Relaxed structures: GdSi on Ga2AsSb(110)

The contact is strained to fit the semiconductor's face, in one or more orientations, and the learned potential PET-MAD chose the terminations. DFT then relaxed each cell, with the semiconductor's middle held.

A periodic cell with two interfaces (As10Ga24Gd16Sb11Si10), relaxed in r2SCAN:
71
Lattice="0 5.9053 0 -8.3514 0 0 3.1013 -2.2988 35.6345" pbc="T T T"
Sb -6.264 1.476 1.044
Sb -2.088 1.476 1.044
Ga -4.176 5.803 1.044
Ga 0 5.803 1.044
Ga -6.264 3.055 3.132
Ga -2.088 3.055 3.132
As -4.176 4.429 3.132
As 0 4.429 3.132
Ga -4.176 -0.103 5.22
Ga 0 -0.103 5.22
Sb -6.264 1.476 5.22
Sb -2.088 1.476 5.22
As 0.042 4.378 7.199
Ga -6.206 3.024 7.288
Ga -2.135 3.144 7.288
As -4.162 4.553 7.279
Ga 0.075 -0.559 9.47
Sb -6.438 1.585 9.691
Sb -2.336 2.697 9.928
Gd -5.285 4.526 9.922
Ga -1.608 0.317 10.937
Gd -0.007 3.098 11.868
Gd -4.305 1.532 12.041
Ga -7.277 -0.04 12.079
Ga -3.147 4.583 12.051
Si -6.619 1.683 13.947
Si -2.431 3.086 13.941
Gd -1.254 0.209 13.994
Gd -5.439 4.479 13.961
Si 1.142 0.172 15.803
Gd -4.232 1.549 15.816
Gd -0.073 3.174 15.818
Si -3.044 4.549 15.815
Gd -1.255 0.201 17.714
Si -6.633 1.621 17.727
Si -2.447 3.069 17.696
Gd -5.416 4.506 17.711
Si 1.133 0.15 19.595
Gd -4.213 1.554 19.599
Gd -0.088 3.188 19.607
Si -3.046 4.575 19.587
Si 1.775 1.775 21.355
Gd -5.364 -1.377 21.516
Gd -1.261 0.2 21.493
Si -2.416 3.054 21.517
Gd -0.098 3.134 23.358
Ga -3.012 -1.203 23.507
Gd -4.228 1.651 23.494
Sb 1.099 0.174 23.596
Ga -5.499 4.055 24.601
Gd -1.18 -0.365 25.735
Ga -4.226 -0.275 25.962
As -1.09 2.498 26.044
Ga 1.173 1.295 26.213
As -4.938 2.117 26.37
Sb 1.054 -0.75 28.214
Sb -3.099 -0.818 28.316
Ga -0.992 3.462 28.34
Ga -5.204 3.521 28.398
Ga -3.162 0.756 30.415
Ga 1.013 0.756 30.415
As -5.25 2.13 30.415
As -1.074 2.13 30.415
Sb -3.162 -0.823 32.503
Sb 1.013 -0.823 32.503
Ga -5.25 3.504 32.503
Ga -1.074 3.504 32.503
Ga -3.162 0.756 34.591
Ga 1.013 0.756 34.591
As -5.25 2.13 34.591
As -1.074 2.13 34.591

A periodic cell with two interfaces (As29Ga51Gd28Sb24Si20), relaxed in r2SCAN:
152
Lattice="8.3514 0 0 0 11.8105 0 1.2351 4.7762 38.496" pbc="T T T"
Sb 2.088 1.476 1.044
Sb 6.264 1.476 1.044
Ga 4.176 5.803 1.044
Ga 8.351 5.803 1.044
Sb 2.088 7.381 1.044
Sb 6.264 7.381 1.044
Ga 4.176 11.708 1.044
Ga 8.351 11.708 1.044
Ga 2.088 3.055 3.132
Ga 6.264 3.055 3.132
As 4.176 4.429 3.132
As 8.351 4.429 3.132
Ga 2.088 8.96 3.132
Ga 6.264 8.96 3.132
As 4.176 10.334 3.132
As 8.351 10.334 3.132
Sb 2.088 1.476 5.22
Sb 6.264 1.476 5.22
Ga 4.176 5.803 5.22
Ga 8.351 5.803 5.22
Sb 2.088 7.381 5.22
Sb 6.264 7.381 5.22
Ga 4.176 11.708 5.22
Ga 8.351 11.708 5.22
As 4.175 4.331 7.221
Ga 6.252 9.075 7.208
As 8.398 10.277 7.173
Ga 6.305 3.022 7.342
As 8.309 4.52 7.335
As 4.157 10.398 7.309
Ga 1.995 3.037 7.351
Ga 2.144 8.871 7.407
Ga 8.201 11.694 9.125
Ga 4.353 5.79 9.175
Ga 4.168 11.911 9.305
Sb 6.226 7.592 9.357
Sb 1.915 1.44 9.575
Ga 7.944 5.613 9.645
Sb 6.296 1.713 9.655
Sb 2.21 7.435 9.67
Gd 2.074 4.421 10.457
As 8.438 9.883 10.762
As 4.711 4.241 11.144
Ga 4.449 8.328 11.254
As 4.035 10.767 11.476
Gd 6.818 11.749 12.191
Gd 7.273 3.85 12.323
Ga 1.392 1.686 12.395
Gd 7.447 7.767 12.353
Ga 1.537 10.528 12.573
As 1.297 5.691 12.903
Gd 3.486 3.868 13.779
Gd 3.3 7.785 13.847
Si 5.767 5.889 14.032
Si 5.788 1.949 14.084
Si 5.815 9.708 14.086
Gd 3.575 11.84 14.097
Gd 8.734 1.884 15.172
Gd 8.716 9.805 15.312
Si 6.38 3.897 15.407
Gd 8.624 5.865 15.424
Si 6.393 11.769 15.443
Si 6.396 7.819 15.487
Si 2.169 3.881 16.731
Si 2.181 7.829 16.724
Gd 4.527 5.847 16.789
Gd 4.517 9.786 16.808
Si 2.155 11.766 16.771
Gd 4.547 13.76 16.854
Gd 7.621 3.865 18.221
Si 1.584 5.851 18.244
Gd 7.62 7.823 18.216
Si 1.566 9.806 18.245
Gd 7.617 11.797 18.176
Si 1.582 13.734 18.203
Si 5.714 5.817 19.548
Si 5.735 9.822 19.525
Gd 3.443 3.881 19.594
Gd 3.434 7.808 19.576
Gd 3.42 11.78 19.622
Si 5.789 13.741 19.589
Si 6.249 7.827 20.878
Si 6.311 11.741 20.966
Si 6.372 3.972 21.069
Gd 8.791 5.939 21.18
Gd 8.738 9.827 21.175
Gd 8.6 13.603 21.282
Si 2.228 3.668 22.146
As 2.394 7.98 22.177
Si 2.547 11.929 22.312
Gd 4.77 13.791 22.514
Gd 4.268 5.718 22.606
Gd 4.61 9.784 22.562
Ga 6.882 7.359 23.152
As 9.085 11.32 23.65
As 1.637 5.19 23.826
Gd 7.284 4.516 24.336
Ga 7.338 13.24 24.297
Gd 0.94 8.092 24.689
Ga 5.111 11.946 24.806
Gd 1.996 13.954 24.772
As 4.663 3.561 24.896
As 6.166 9.496 25.063
Ga 5.169 7.248 25.158
Ga 1.163 4.366 26.81
Sb 3.105 6.512 26.83
Ga 1.273 10.254 26.77
Sb 7.45 6.314 26.858
Sb 7.763 12.334 26.906
Sb 3.351 12.027 26.963
Ga 5.147 4.721 27.051
Ga 5.686 10.666 27.276
Ga 3.323 13.734 29.044
Ga 7.539 13.86 29.043
Ga 7.553 7.823 29.118
Ga 3.275 7.905 29.062
As 1.209 9.282 29.145
As 5.379 15.15 29.105
As 5.457 9.179 29.198
As 1.285 15.194 29.153
Sb 7.491 12.22 31.134
Ga 1.276 4.691 31.234
Ga 5.393 4.691 31.205
Sb 7.511 6.222 31.186
Sb 3.335 6.297 31.157
Ga 1.203 10.599 31.218
Ga 5.426 10.615 31.23
Sb 3.311 12.16 31.163
Ga 3.323 7.831 33.276
Ga 7.499 7.831 33.276
As 1.235 9.205 33.276
As 5.411 9.205 33.276
Ga 3.323 13.737 33.276
Ga 7.499 13.737 33.276
As 1.235 15.111 33.276
As 5.411 15.111 33.276
Ga 1.235 4.674 35.364
Ga 5.411 4.674 35.364
Sb 3.323 6.252 35.364
Sb 7.499 6.252 35.364
Ga 1.235 10.579 35.364
Ga 5.411 10.579 35.364
Sb 3.323 12.158 35.364
Sb 7.499 12.158 35.364
Ga 3.323 7.831 37.452
Ga 7.499 7.831 37.452
As 1.235 9.205 37.452
As 5.411 9.205 37.452
Ga 3.323 13.737 37.452
Ga 7.499 13.737 37.452
As 1.235 15.111 37.452
As 5.411 15.111 37.452

A periodic cell with two interfaces (As18Ga33Gd30Sb18Si24), relaxed in r2SCAN:
123
Lattice="4.1757 5.9053 0 -8.3514 5.9053 0 1.4488 0.829 40.5433" pbc="T T T"
Ga -4.176 5.803 1.044
Ga 0 5.803 1.044
Sb -6.264 7.381 1.044
Sb -2.088 7.381 1.044
Sb 2.088 7.381 1.044
Ga -4.176 11.708 1.044
Ga -2.088 3.055 3.132
Ga 2.088 3.055 3.132
As -4.176 4.429 3.132
As 0 4.429 3.132
Ga -2.088 8.96 3.132
As -4.176 10.334 3.132
Ga -4.176 5.803 5.22
Ga 0 5.803 5.22
Ga 4.176 5.803 5.22
Sb -6.264 7.381 5.22
Sb -2.088 7.381 5.22
Sb 2.088 7.381 5.22
Ga 2.173 3.114 7.237
As 0.028 4.408 7.216
Ga -2.195 8.964 7.227
Ga -2.116 3.111 7.316
As -4.255 4.425 7.28
As -4.176 10.465 7.357
Ga 0.118 5.847 9.184
Ga -4.264 5.854 9.341
Sb -2.143 7.36 9.384
Sb -6.237 7.655 9.44
Sb 1.743 7.855 9.638
Gd -2.851 10.411 10.074
Ga -0.194 1.027 10.521
As 0.473 4.913 11.412
As -4.546 4.766 11.626
Gd -0.775 7.24 12.209
Gd 1.643 2.572 12.337
Gd -2.032 3.637 12.266
As -3.926 9.013 12.315
Gd 2.957 5.997 12.944
Gd -1.761 9.852 14.031
Gd -3.834 6.681 14.062
Si -6.884 6.628 14.451
Si 0.943 7.853 14.524
Si -4.749 9.566 14.533
Si -1.259 5.052 14.648
Si -1.263 7.277 15.443
Si -3.317 4.184 15.47
Gd -0.68 2.355 15.937
Gd 1.38 5.258 15.998
Si -6.082 8.257 15.95
Si -4.001 11.308 15.966
Gd -5.461 5.671 17.127
Gd -3.383 8.652 17.105
Gd -1.806 5.362 17.686
Gd 0.294 8.294 17.718
Gd 1.736 2.834 18.778
Gd 3.806 5.784 18.78
Si -1.24 2.737 18.944
Si 0.84 5.677 18.949
Si -3.946 6.845 19.375
Si -1.859 9.789 19.374
Si -6.127 6.17 20.16
Si -4.039 9.12 20.167
Si -0.483 4.404 20.518
Si 1.609 7.354 20.511
Gd -3.45 4.277 20.734
Gd -1.358 7.239 20.733
Gd 0.085 1.789 21.757
Gd 2.182 4.726 21.765
Gd -4.599 7.301 22.449
Gd -2.496 10.255 22.429
Gd -1.052 4.797 23.523
Gd 1.041 7.761 23.49
Si -4.023 4.672 23.695
Si -1.922 7.641 23.678
Si 1.594 2.899 24.021
Si 3.755 5.864 23.973
Si 1.579 5.173 24.808
Si -0.571 2.222 24.875
Si -3.249 6.35 25.202
Si -1.179 9.318 25.293
Gd -4.144 9.182 25.374
Gd -6.217 6.267 25.54
Gd -0.627 6.695 26.485
Gd -2.749 3.807 26.631
Gd 0.874 3.491 27.036
Gd 3.255 6.14 26.964
Gd -2.269 9.955 28.251
Sb -4.859 8.498 28.562
Ga -2.882 6.273 28.653
Ga -6.955 6.875 28.755
Ga 1.299 6.048 29.123
Sb -1.03 2.339 29.16
Sb -0.295 8.112 29.186
Ga -4.735 9.789 30.983
As -2.671 11.319 30.994
As -2.726 5.422 31.157
Ga -0.553 9.903 31.207
Ga -0.77 3.899 31.272
As 1.428 5.087 31.335
Ga -6.854 6.665 33.234
Sb -0.648 8.236 33.229
Sb -4.766 8.257 33.16
Sb -0.66 2.25 33.272
Ga -2.726 6.647 33.279
Ga 1.42 6.613 33.271
Ga -0.639 3.884 35.324
As -2.727 5.258 35.324
As 1.449 5.258 35.324
Ga -4.815 9.789 35.324
Ga -0.639 9.789 35.324
As -2.727 11.163 35.324
Sb -0.639 2.305 37.412
Ga -6.903 6.632 37.412
Ga -2.727 6.632 37.412
Ga 1.449 6.632 37.412
Sb -4.815 8.21 37.412
Sb -0.639 8.21 37.412
Ga -0.639 3.884 39.499
Ga 3.537 3.884 39.499
As -2.727 5.258 39.499
As 1.449 5.258 39.499
Ga -0.639 9.789 39.499
As -2.727 11.163 39.499
